Relaxed point defects in CuInS2 (I-42d)

Each is one defect in a periodic cell, named by the atoms that it adds and removes. Nearby atoms may have rearranged, and its site needn't be the most stable one. Unless it was free, the lattice is the bulk crystal's, which may come from another functional.

One In vacancy (Cu16In15S32, net moment 0.9 μB), relaxed in r2SCAN:
63
Lattice="-11.0434 0 0 0 -11.0434 0 16.5651 16.5651 11.1314" pbc="T T T"
In -8.261 -8.317 0.01
Cu 0 -5.522 0
In -2.782 -2.726 0.01
Cu -5.522 0 0
Cu 0 0 0.029
S -6.734 -6.897 1.395
S -1.23 -6.911 1.376
S -4.31 -4.146 1.395
S 1.23 -4.132 1.376
S -1.22 -1.39 1.409
S -6.774 -1.336 1.411
S -4.269 1.336 1.411
S 1.22 1.39 1.409
In -2.763 -5.533 2.79
In 2.763 -5.51 2.79
Cu -5.527 -2.732 2.765
Cu 0.074 -2.731 2.82
Cu -5.517 2.732 2.765
Cu -0.074 2.731 2.82
In 2.636 -0.077 2.904
In -2.636 0.077 2.904
S -1.387 -3.99 4.173
S 4.148 -3.96 4.178
S -4.125 -1.527 4.16
S 4.125 1.527 4.16
S -4.148 3.96 4.178
S 1.387 3.99 4.173
S 1.275 -1.521 4.27
S -1.275 1.521 4.27
Cu 2.709 -2.713 5.512
In 5.522 0 5.548
Cu -2.709 2.713 5.512
Cu 2.713 2.709 5.62
In 0 5.522 5.584
In 5.522 5.522 5.566
Cu 8.33 8.334 5.62
S 1.521 1.275 6.861
S 9.523 9.769 6.861
S 7.054 1.387 6.958
S 3.96 4.148 6.953
S 9.517 4.125 6.971
S 1.527 6.918 6.971
S 7.084 6.896 6.953
S 3.99 9.657 6.958
In 11.12 2.636 8.227
In 10.967 8.407 8.227
In 5.51 2.763 8.342
In 5.533 8.28 8.342
Cu 8.313 10.969 8.312
Cu 2.731 11.118 8.312
Cu 2.732 5.517 8.366
Cu 8.312 5.527 8.366
S 6.897 4.31 9.736
S 12.38 4.269 9.72
S 4.146 6.734 9.736
S 9.707 6.774 9.72
S 12.434 9.823 9.722
S 9.653 12.264 9.722
S 6.911 9.814 9.755
S 4.132 12.273 9.755
In 13.77 8.261 11.122
Cu 11.043 11.043 11.102
In 8.317 13.826 11.122
